Relaxed structures: Fm-3m CaSe(100) on F-43m InP(100)

2 cells of CaSe(100) on 2 of InP(100), with [010] along [001]; the film is strained by −0.6% and −0.6% in the plane and +0.4% along its normal. The learned potential PET-MAD placed the film on the substrate, for up to three pairs of terminations. DFT then relaxed up to 6 Å on each side of the interface, with the rest of the substrate held and the rest of the film rigid, and the same atoms of each slab alone.

The strained slab of Fm-3m CaSe(100) alone (14 Ca and 14 Se atoms), relaxed in r2SCAN+rVV10:
28
Lattice="4.162 4.162 0 -4.162 4.162 0 0 0 32" pbc="T T F"
Se 0.004 2.076 7.069
Se 0.005 6.238 7.069
Ca -2.077 4.157 7.183
Ca 2.086 4.155 7.184
Ca 0.003 2.076 10.04
Ca 0.004 6.236 10.041
Se -2.078 4.157 10.081
Se 2.084 4.156 10.081
Se 0.006 2.076 13.024
Ca -2.075 4.157 13.024
Ca 2.087 4.157 13.024
Se 0.006 6.238 13.024
Ca 0.006 2.076 15.997
Se -2.075 4.157 15.997
Se 2.087 4.157 15.997
Ca 0.006 6.238 15.997
Se 0.006 2.076 18.97
Ca -2.075 4.157 18.97
Ca 2.087 4.157 18.97
Se 0.006 6.238 18.97
Se -2.076 4.157 21.915
Se 2.086 4.157 21.915
Ca 0.009 2.078 21.953
Ca 0.009 6.24 21.953
Ca -2.075 4.157 24.816
Ca 2.088 4.157 24.816
Se 0.006 2.075 24.931
Se 0.006 6.237 24.931

The interface (14 Ca, 16 In, 16 P and 14 Se atoms), relaxed in r2SCAN+rVV10:
60
Lattice="4.162 4.162 0 -4.162 4.162 0 0 0 57.6" pbc="T T F"
P 0.004 6.188 6.626
In -1.606 6.25 8.448
In 1.603 6.253 8.458
P -2.086 4.17 9.859
P 2.081 4.167 9.856
In -0.003 0.025 11.355
In -0.002 4.137 11.351
P 0 2.081 12.819
P 0 6.243 12.819
In -2.081 2.081 14.291
In 2.081 2.081 14.291
P -2.081 4.162 15.762
P 2.081 4.162 15.762
In 0 0 17.234
In 0 4.162 17.234
P 0 2.081 18.705
P 0 6.243 18.705
In -2.081 2.081 20.177
In 2.081 2.081 20.177
P -2.081 4.162 21.648
P 2.081 4.162 21.648
In 0 0 23.12
In 0 4.162 23.12
P 0 2.081 24.591
P 0 6.243 24.591
In -2.073 6.244 26.065
In 2.071 6.244 26.069
P -2.085 4.165 27.557
P 2.078 4.161 27.558
In -0.003 0.417 29.007
In -0.003 3.748 29.006
P -0.044 2.083 30.824
Ca -2.088 2.089 33.121
Ca 1.952 2.089 33.124
Se -0.07 4.271 33.108
Se -0.07 8.23 33.11
Se 1.986 2.089 36.069
Ca 4.091 4.15 36.062
Ca -0.071 4.191 36.061
Se 2.033 6.251 36.067
Ca 2.01 2.089 39.022
Se -0.071 4.17 39.022
Se 4.091 4.17 39.022
Ca 2.01 6.252 39.022
Se 2.01 2.089 41.995
Ca -0.071 4.17 41.995
Ca 4.091 4.17 41.995
Se 2.01 6.252 41.995
Ca 2.01 2.089 44.968
Se -0.071 4.17 44.968
Se 4.091 4.17 44.968
Ca 2.01 6.252 44.968
Se 2.009 2.089 47.913
Se 2.009 6.252 47.913
Ca -0.068 4.172 47.951
Ca 4.094 4.172 47.951
Ca 2.01 2.089 50.814
Ca 2.01 6.251 50.814
Se -0.071 4.17 50.929
Se 4.091 4.17 50.929
